Relaxed structures from a DFT study of the gas-phase silylation Ru(C2H5)Cp(CO)2 + SiH4 → Ru(C2H5)(SiH3)(CO)2 + CpH

They can include metastable forms and fragments. Learned potentials proposed many of the starting structures.

A free molecule (4 C, 8 H, 2 O, 1 Ru and 1 Si atoms, singlet), relaxed in ωB97X-D3(BJ):
16
pbc="F F F"
Ru -0.409 0.106 -0.779
C -0.731 -1.417 0.595
H 0.115 -1.82 1.165
H -1.355 -2.233 0.201
C -1.501 -0.323 1.276
H -1.484 0.707 0.687
H -2.585 -0.486 1.359
H -1.084 0.008 2.237
C 0.659 -0.778 -1.998
O 1.336 -1.346 -2.729
C -0.363 1.802 -1.7
O -0.276 2.819 -2.216
Si 1.575 0.641 0.257
H 2.325 1.768 -0.366
H 1.249 1.053 1.658
H 2.529 -0.5 0.354

The products' complex (9 C, 14 H, 2 O, 1 Ru and 1 Si atoms, singlet), relaxed in ωB97X-D3(BJ):
27
pbc="F F F"
Ru -0.346 0.33 -0.498
C 1.66 1.149 -0.191
H 2.405 0.849 -0.948
H 1.602 2.241 -0.322
C 2.213 0.827 1.195
H 1.575 1.238 1.994
H 2.287 -0.261 1.357
H 3.225 1.247 1.332
C -1.623 -1.429 -0.482
H -1.761 -1.99 -1.405
C -0.545 -1.626 0.475
H 0.233 -2.387 0.416
C -0.732 -0.686 1.509
H -0.071 -0.62 2.374
C -2.2 -0.269 1.521
H -2.83 -0.979 2.096
C -2.43 -0.386 0.02
H -3.328 -0.032 -0.489
C -0.522 0.955 -2.254
O -0.686 1.331 -3.324
C -0.807 2.032 0.338
O -0.996 3.053 0.806
Si 1.237 -1.061 -1.654
H -2.378 0.737 1.926
H 1.905 -0.402 -2.81
H 0.599 -2.294 -2.225
H 2.314 -1.567 -0.756

A free molecule (4 C, 8 H, 2 O, 1 Ru and 1 Si atoms, singlet), relaxed in ωB97X-V:
16
pbc="F F F"
Ru -0.409 0.103 -0.76
C -0.751 -1.436 0.597
H 0.09 -1.862 1.159
H -1.398 -2.234 0.199
C -1.488 -0.323 1.28
H -1.436 0.713 0.688
H -2.578 -0.448 1.359
H -1.066 -0.001 2.243
C 0.638 -0.791 -2.003
O 1.298 -1.363 -2.746
C -0.383 1.8 -1.682
O -0.33 2.814 -2.208
Si 1.605 0.656 0.255
H 2.352 1.772 -0.395
H 1.3 1.09 1.656
H 2.556 -0.49 0.356
